Relaxed structures: I4/mmm Bi2O2Se(103) on I-42d AgAlS2(101)

3 cells of Bi2O2Se(103) on 3 of AgAlS2(101), with [33-1] along [1-3-1]; the film is strained by +1.4% and +0.9% in the plane and −1.0% along its normal. The learned potential PET-MAD placed the film on the substrate, for up to three pairs of terminations. DFT then relaxed up to 6 Å on each side of the interface, with the rest of the substrate held and the rest of the film rigid, and the same atoms of each slab alone.

The interface (24 Ag, 24 Al, 48 Bi, 48 O, 48 S and 24 Se atoms), relaxed in r2SCAN+rVV10:
216
Lattice="8.5612 5.8781 0 -8.5612 5.8781 0 0 0 56" pbc="T T F"
S -3.704 2.576 7.364
S 2.004 2.576 7.364
S -0.85 8.454 7.364
Ag 0.199 1.154 7.841
Ag -2.655 7.032 7.841
Ag 3.053 7.032 7.841
Ag -5.409 3.887 8.623
Ag 0.299 3.887 8.623
Ag -2.555 9.765 8.623
S -4.406 6.165 9.17
S 1.302 6.165 9.17
S 7.01 6.165 9.17
Al -2.93 2.108 9.383
Al 2.778 2.108 9.383
Al -0.076 7.986 9.383
S -1.7 3.885 10.109
S 4.008 3.885 10.109
S 1.154 9.763 10.109
Al -2.849 5.718 10.76
Al 2.859 5.718 10.76
Al 0.005 11.596 10.76
S 1.434 1.535 11.146
S -1.419 7.413 11.146
S 4.288 7.413 11.146
Ag -0.021 3.453 11.983
Ag -2.875 9.331 11.983
Ag 2.833 9.331 11.983
S -4.029 5.259 12.619
S 1.679 5.259 12.619
S 7.386 5.259 12.619
Ag -5.707 7.075 13.242
Ag 0 7.075 13.242
Ag 5.707 7.075 13.242
S -1.427 3.135 14.086
S 4.281 3.135 14.086
S 1.427 9.013 14.086
Al -2.854 4.829 14.49
Al 2.854 4.829 14.49
Al 0 10.707 14.49
S -7.386 6.645 15.114
S -1.679 6.645 15.114
S 4.029 6.645 15.114
Al 0 2.583 15.737
Al -2.854 8.461 15.737
Al 2.854 8.461 15.737
S -4.281 4.276 16.141
S 1.427 4.276 16.141
S -1.427 10.154 16.141
Ag -5.707 6.214 16.985
Ag 0 6.214 16.985
Ag 5.708 6.214 16.985
S -1.175 2.152 17.608
S -4.029 8.03 17.608
S 1.679 8.03 17.608
Ag -2.854 3.968 18.232
Ag 2.854 3.968 18.232
Ag 0 9.846 18.232
S -7.134 5.906 19.076
S -1.427 5.906 19.076
S 4.281 5.906 19.076
Al 0 1.722 19.48
Al -2.854 7.6 19.48
Al 2.854 7.6 19.48
S -4.532 3.538 20.103
S 1.175 3.538 20.103
S -1.679 9.416 20.103
Al -5.707 5.353 20.727
Al 0 5.353 20.727
Al 5.707 5.353 20.727
S -1.456 1.194 21.114
S -4.274 7.043 21.14
S 1.414 7.057 21.153
Ag 3.003 3.228 21.865
Ag -2.947 3.069 22.092
Ag -0.096 8.966 22.097
S -6.835 4.863 22.605
S -1.265 4.966 22.567
S 4.58 5.008 22.609
Ag -0.141 0.638 23.211
Ag -2.964 6.713 23.305
Ag 2.633 6.618 23.354
S 1.231 2.776 23.647
S 4.202 8.511 24.199
S -1.448 8.553 24.235
Al -0.051 4.478 24.392
Al 5.703 4.414 24.486
Al -5.63 4.515 24.479
S 7.019 6.066 25.234
S -4.558 6.34 25.24
Al 2.609 2.266 25.297
S 1.088 6.212 25.342
S 3.909 4.03 25.744
Al 5.692 7.783 25.742
Al 0.105 8.191 25.846
S -1.518 3.725 25.991
S 1.44 9.997 26.079
O 1.648 2.014 26.742
O -0.21 8.177 27.608
Bi -0.033 2.522 27.918
O 0.61 4.51 28.025
Se 5.112 6.859 28.001
Bi -5.487 6.633 28.32
Bi 2.844 4.571 28.383
Bi 2.903 8.586 28.4
Se -3.439 8.399 28.718
Se -3.49 4.549 28.765
Bi -0.485 10.036 28.801
Bi -0.386 6.238 28.878
O 1.899 2.561 29.267
O 1.699 6.602 29.267
O 1.56 10.351 29.281
O 3.144 8.475 30.646
O 3.073 4.635 30.68
O -5.494 6.489 30.71
Bi -3.137 2.733 31.143
Se -0.578 8.49 31.097
Bi 5.26 4.54 31.247
Bi -3.269 6.534 31.154
Se -0.5 0.584 31.285
Bi 2.084 2.56 31.445
Se -0.594 4.58 31.379
Bi -6.403 4.596 31.504
Bi 2.254 6.574 31.536
O 4.431 6.519 32.049
O -4.125 4.541 32.081
O -4.164 8.523 32.072
O -2.791 2.616 33.45
O 5.77 4.576 33.45
O -2.791 6.535 33.45
Bi -0.534 2.63 33.952
Bi -0.534 6.548 33.952
Bi -0.534 10.467 33.952
Se 2.164 4.564 34.137
Se -6.398 6.524 34.137
Se 2.164 8.483 34.137
Bi -3.686 4.574 34.324
Bi 4.875 6.534 34.324
Bi -3.686 8.493 34.324
O -1.434 4.576 34.827
O 7.127 6.535 34.827
O -1.434 8.494 34.827
O -0.074 2.616 36.233
O -0.073 6.535 36.233
O -0.073 10.454 36.233
Bi 2.183 2.63 36.735
Bi -6.378 4.589 36.735
Bi 2.183 6.548 36.735
Se -3.68 2.605 36.92
Se 4.881 4.564 36.92
Se -3.68 6.524 36.92
Bi -0.968 4.574 37.107
Bi 7.593 6.534 37.107
Bi -0.968 8.493 37.107
O 1.284 4.576 37.61
O -7.278 6.535 37.61
O 1.284 8.494 37.61
O 2.644 2.616 39.017
O -5.917 4.576 39.017
O 2.644 6.535 39.017
Bi -3.66 4.589 39.518
Bi 4.901 6.548 39.518
Bi -3.66 8.508 39.518
Se -0.963 2.605 39.703
Se -0.963 6.524 39.703
Se -0.962 10.443 39.703
Bi 1.749 4.574 39.89
Bi -6.812 6.534 39.89
Bi 1.749 8.493 39.89
O 4.001 4.576 40.393
O -4.56 6.535 40.393
O 4.001 8.494 40.393
O -3.2 4.576 41.8
O 5.361 6.535 41.8
O -3.2 8.495 41.8
Bi -0.943 0.67 42.301
Bi -0.943 4.589 42.301
Bi -0.943 8.508 42.301
Se 1.755 2.605 42.487
Se 1.755 6.524 42.487
Se 1.755 10.443 42.487
Bi 4.466 4.574 42.673
Bi -4.095 6.534 42.673
Bi 4.466 8.493 42.673
O -1.843 2.616 43.177
O -1.843 6.535 43.177
O -1.843 10.454 43.177
O -0.426 0.668 44.535
O -0.426 4.587 44.535
O -0.426 8.506 44.535
Bi 1.747 4.63 44.974
Bi -6.814 6.589 44.974
Bi 1.747 8.549 44.974
Se -4.101 4.47 45.314
Se 4.46 6.429 45.314
Se -4.101 8.388 45.314
Bi -1.358 2.657 45.577
Bi -1.358 6.576 45.577
Bi -1.358 10.494 45.577
O 0.926 2.649 45.942
O 0.926 6.567 45.942
O 0.926 10.486 45.942
O 2.176 4.639 47.328
O -6.385 6.598 47.328
O 2.176 8.557 47.328
Bi -4.21 2.896 47.792
Bi 4.351 4.855 47.792
Bi -4.21 6.814 47.792
Se -1.26 4.574 47.853
Se 7.302 6.533 47.853
Se -1.26 8.493 47.853
Bi 1.288 2.702 48.127
Bi 1.288 6.621 48.127
Bi 1.288 10.539 48.127
O 3.482 2.703 48.648
O -5.079 4.662 48.648
O 3.482 6.622 48.648

The strained slab of I4/mmm Bi2O2Se(103) alone (48 Bi, 48 O and 24 Se atoms), relaxed in r2SCAN+rVV10:
120
Lattice="8.5612 5.8781 0 -8.5612 5.8781 0 0 0 34.56" pbc="T T F"
O 0.49 0.574 6.918
O 0.49 4.49 6.919
O 0.489 8.409 6.918
Bi 2.702 4.49 7.463
Bi -5.862 6.449 7.463
Bi 2.7 8.408 7.463
Se -3.405 4.569 7.736
Se 5.155 6.529 7.735
Se -3.405 8.489 7.735
Bi -0.365 2.325 7.778
Bi -0.366 6.241 7.777
Bi -0.366 10.16 7.778
O 1.78 2.558 8.272
O 1.779 6.476 8.271
O 1.779 10.395 8.271
O 3.03 4.544 9.644
O -5.532 6.503 9.643
O 3.03 8.463 9.643
Bi -3.24 2.571 10.021
Bi 5.321 4.531 10.022
Bi -3.241 6.49 10.021
Se -0.522 0.784 10.248
Se -0.522 4.704 10.248
Se -0.522 8.622 10.247
Bi 2.225 2.563 10.607
Bi -6.337 4.523 10.607
Bi 2.225 6.482 10.607
O -4.178 4.568 11.056
O 4.383 6.527 11.057
O -4.178 8.487 11.057
O -2.764 2.623 12.417
O 5.797 4.582 12.417
O -2.764 6.541 12.417
Bi -0.507 2.636 12.919
Bi -0.507 6.555 12.919
Bi -0.507 10.473 12.919
Se 2.19 4.571 13.104
Se -6.371 6.53 13.104
Se 2.19 8.489 13.104
Bi -3.659 4.58 13.29
Bi 4.902 6.54 13.29
Bi -3.659 8.499 13.29
O -1.407 4.582 13.794
O 7.154 6.541 13.794
O -1.407 8.501 13.794
O -0.047 2.623 15.2
O -0.047 6.541 15.2
O -0.047 10.46 15.2
Bi 2.21 2.636 15.702
Bi -6.351 4.595 15.702
Bi 2.21 6.554 15.702
Se -3.653 2.611 15.887
Se 4.908 4.571 15.887
Se -3.653 6.53 15.887
Bi -0.942 0.662 16.074
Bi -0.942 4.58 16.074
Bi -0.942 8.499 16.074
O 1.31 4.582 16.577
O -7.251 6.541 16.577
O 1.31 8.501 16.577
O 2.671 2.623 17.983
O -5.891 4.582 17.983
O 2.671 6.541 17.983
Bi -3.634 4.595 18.485
Bi 4.928 6.554 18.485
Bi -3.634 8.514 18.485
Se -0.936 2.611 18.67
Se -0.936 6.53 18.67
Se -0.936 10.449 18.67
Bi 1.776 4.58 18.857
Bi -6.786 6.54 18.857
Bi 1.776 8.499 18.857
O 4.028 4.582 19.36
O -4.534 6.541 19.36
O 4.028 8.501 19.36
O -3.173 4.582 20.767
O 5.388 6.541 20.767
O -3.173 8.501 20.767
Bi -0.916 0.676 21.268
Bi -0.916 4.595 21.268
Bi -0.916 8.514 21.268
Se 1.782 2.611 21.453
Se 1.781 6.53 21.453
Se 1.781 10.449 21.453
Bi 4.493 4.58 21.64
Bi -4.068 6.54 21.64
Bi 4.493 8.499 21.64
O -1.816 2.622 22.143
O -1.816 6.541 22.143
O -1.816 10.46 22.143
O -0.4 0.674 23.502
O -0.4 4.593 23.502
O -0.4 8.512 23.502
Bi 1.774 4.636 23.941
Bi -6.788 6.595 23.941
Bi 1.774 8.555 23.941
Se -4.075 4.476 24.281
Se 4.487 6.435 24.281
Se -4.075 8.395 24.281
Bi -1.332 2.663 24.543
Bi -1.332 6.582 24.543
Bi -1.332 10.5 24.543
O 0.953 2.655 24.909
O 0.953 6.574 24.909
O 0.953 10.492 24.909
O 2.203 4.645 26.294
O -6.359 6.604 26.294
O 2.203 8.564 26.294
Bi -4.184 2.902 26.759
Se -1.233 4.58 26.82
Bi 4.378 4.861 26.759
Se 7.328 6.54 26.82
Bi -4.184 6.82 26.759
Se -1.233 8.499 26.82
Bi 1.314 2.708 27.094
Bi 1.314 6.627 27.094
Bi 1.314 10.545 27.094
O 3.509 2.709 27.615
O -5.052 4.668 27.615
O 3.509 6.628 27.615

The interface (24 Ag, 24 Al, 48 Bi, 48 O, 48 S and 24 Se atoms), relaxed in r2SCAN+rVV10:
216
Lattice="8.5612 5.8781 0 -8.5612 5.8781 0 0 0 56" pbc="T T F"
S -4.347 6.231 7.36
S 1.361 6.231 7.36
S 7.068 6.231 7.36
S -1.622 3.973 8.161
S 4.085 3.973 8.161
S 1.232 9.851 8.161
Al -2.491 1.971 8.375
Al -5.345 7.849 8.375
Al 0.363 7.849 8.375
Al -2.877 5.673 8.911
Al 2.831 5.673 8.911
Al -0.023 11.551 8.911
S 1.316 1.601 9.432
S -1.538 7.479 9.432
S 4.169 7.479 9.432
Ag -0.135 3.585 10.171
Ag -2.989 9.463 10.171
Ag 2.718 9.463 10.171
S -4.016 5.254 10.839
S 1.691 5.254 10.839
S 7.399 5.254 10.839
Ag -5.702 7.072 11.419
Ag 0.005 7.072 11.419
Ag 5.713 7.072 11.419
S -1.427 3.135 12.309
S 4.281 3.135 12.309
S 1.427 9.013 12.309
Al -2.854 4.829 12.713
Al 2.854 4.829 12.713
Al 0 10.707 12.713
S -7.386 6.645 13.336
S -1.679 6.645 13.336
S 4.029 6.645 13.336
Al 0 2.583 13.96
Al -2.854 8.461 13.96
Al 2.854 8.461 13.96
S -4.281 4.276 14.364
S 1.427 4.276 14.364
S -1.427 10.154 14.364
Ag -5.707 6.214 15.207
Ag 0 6.214 15.207
Ag 5.708 6.214 15.207
S -1.175 2.152 15.831
S -4.029 8.03 15.831
S 1.679 8.03 15.831
Ag -2.854 3.968 16.455
Ag 2.854 3.968 16.455
Ag 0 9.846 16.455
S -7.134 5.906 17.299
S -1.427 5.906 17.299
S 4.281 5.906 17.299
Al 0 1.722 17.702
Al -2.854 7.6 17.702
Al 2.854 7.6 17.702
S -4.532 3.538 18.326
S 1.175 3.538 18.326
S -1.679 9.416 18.326
Al -5.707 5.353 18.95
Al 0 5.353 18.95
Al 5.707 5.353 18.95
S -1.427 1.169 19.354
S -4.281 7.047 19.354
S 1.427 7.047 19.354
Ag -2.854 3.107 20.197
Ag 2.854 3.107 20.197
Ag 0 8.985 20.197
S -6.883 4.923 20.821
S -1.175 4.923 20.821
S 4.532 4.923 20.821
Ag 2.784 6.651 21.442
Ag -0.056 0.809 21.475
Ag -2.985 6.641 21.532
S 1.425 2.765 22.226
S -1.461 8.581 22.246
S 4.198 8.623 22.234
Al 0.013 4.447 22.669
Al 5.672 4.393 22.707
Al -5.767 4.452 22.71
S 1.225 6.223 23.373
S 6.883 6.196 23.351
S -4.649 6.265 23.46
Al -2.911 2.162 23.855
Al -0.008 8.07 23.911
Al 2.688 2.22 24.008
S -1.603 3.978 24.167
S 1.213 9.958 24.282
S 4.3 3.795 24.446
Ag -2.604 6.296 24.817
Ag 2.991 5.923 25.129
Ag 2.932 8.921 25.565
S 1.248 1.922 25.675
Ag 7.941 5.943 25.715
S 4.845 7.469 25.861
S -0.816 7.553 25.883
Ag -2.359 9.528 26.198
Ag -0.839 3.201 26.395
O 3.083 5.322 27.745
O 3.135 9.274 27.956
O -5.295 7.243 28.105
Se 7.01 5.22 28.176
Bi 1.093 1.398 28.382
Bi 0.929 5.358 28.4
Bi 0.873 9.223 28.439
Bi 4.095 7.454 28.637
Bi 4.004 3.588 28.674
Se -1.737 3.309 28.764
Bi -4.54 5.4 28.924
Se -1.657 7.179 28.926
O 1.842 3.393 29.229
O 1.848 7.222 29.24
O -6.73 5.248 29.312
O 0.548 5.254 30.65
O 0.533 9.163 30.65
O 0.585 1.343 30.732
Bi -1.71 5.316 31.073
Bi -1.727 9.061 31.137
Bi -1.656 1.374 31.168
Se 4.145 5.117 31.155
Se -4.442 3.119 31.288
Se -4.414 7.074 31.402
Bi 1.451 7.254 31.524
Bi 1.404 3.323 31.567
Bi -7.182 5.3 31.62
O -0.779 3.22 32.093
O -0.789 7.228 32.098
O -0.783 11.137 32.068
O -2.172 5.22 33.458
O 6.389 7.18 33.458
O -2.172 9.139 33.458
Bi 4.132 3.274 33.96
Bi -4.429 5.234 33.96
Bi 4.132 7.193 33.96
Se 1.434 1.29 34.145
Se 1.434 5.209 34.145
Se 1.434 9.128 34.145
Bi -1.277 3.26 34.332
Bi 7.284 5.219 34.332
Bi -1.277 7.178 34.332
O -3.529 3.261 34.835
O 5.032 5.22 34.835
O -3.529 7.18 34.835
O 3.672 3.261 36.242
O -4.889 5.22 36.242
O 3.672 7.18 36.242
Bi 1.415 3.274 36.743
Bi -7.147 5.234 36.743
Bi 1.415 7.193 36.743
Se -1.283 1.29 36.928
Se -1.283 5.209 36.928
Se -1.283 9.128 36.928
Bi -3.995 3.26 37.115
Bi 4.567 5.219 37.115
Bi -3.995 7.178 37.115
O 2.315 5.22 37.618
O -6.247 7.18 37.618
O 2.315 9.139 37.618
O 0.954 3.261 39.025
O 0.954 7.18 39.025
O 0.954 11.098 39.025
Bi -1.303 3.274 39.527
Bi 7.258 5.234 39.527
Bi -1.303 7.193 39.527
Se 4.561 3.25 39.712
Se -4 5.209 39.712
Se 4.561 7.168 39.712
Bi 1.849 1.3 39.898
Bi 1.849 5.219 39.898
Bi 1.849 9.138 39.898
O -0.403 1.302 40.402
O -0.403 5.22 40.402
O -0.403 9.139 40.402
O -1.763 3.261 41.808
O 6.798 5.22 41.808
O -1.763 7.18 41.808
Bi -4.02 3.274 42.31
Bi 4.541 5.234 42.31
Bi -4.02 7.193 42.31
Se 1.843 3.25 42.495
Se -6.718 5.209 42.495
Se 1.843 7.168 42.495
Bi -0.868 1.3 42.682
Bi -0.868 5.219 42.682
Bi -0.868 9.138 42.682
O -3.12 5.22 43.185
O 5.441 7.18 43.185
O -3.12 9.139 43.185
O -4.537 3.272 44.544
O 4.024 5.232 44.544
O -4.537 7.191 44.544
Bi 1.851 1.356 44.983
Bi 1.851 5.275 44.983
Bi 1.851 9.193 44.983
Se -0.862 3.155 45.322
Se -0.862 7.074 45.322
Se -0.862 10.992 45.322
Bi -3.605 5.261 45.585
Bi 4.956 7.22 45.585
Bi -3.605 9.18 45.585
O 2.672 3.293 45.951
O -5.889 5.253 45.951
O 2.672 7.212 45.951
O 1.422 1.365 47.336
O 1.422 5.283 47.336
O 1.422 9.202 47.336
Bi -0.753 1.581 47.801
Bi -0.753 5.5 47.801
Bi -0.753 9.418 47.801
Se -3.703 3.259 47.861
Se 4.858 5.219 47.861
Se -3.703 7.178 47.861
Bi 2.311 3.346 48.135
Bi -6.251 5.306 48.135
Bi 2.311 7.265 48.135
O 0.116 3.347 48.656
O 0.116 7.266 48.656
O 0.116 11.185 48.656
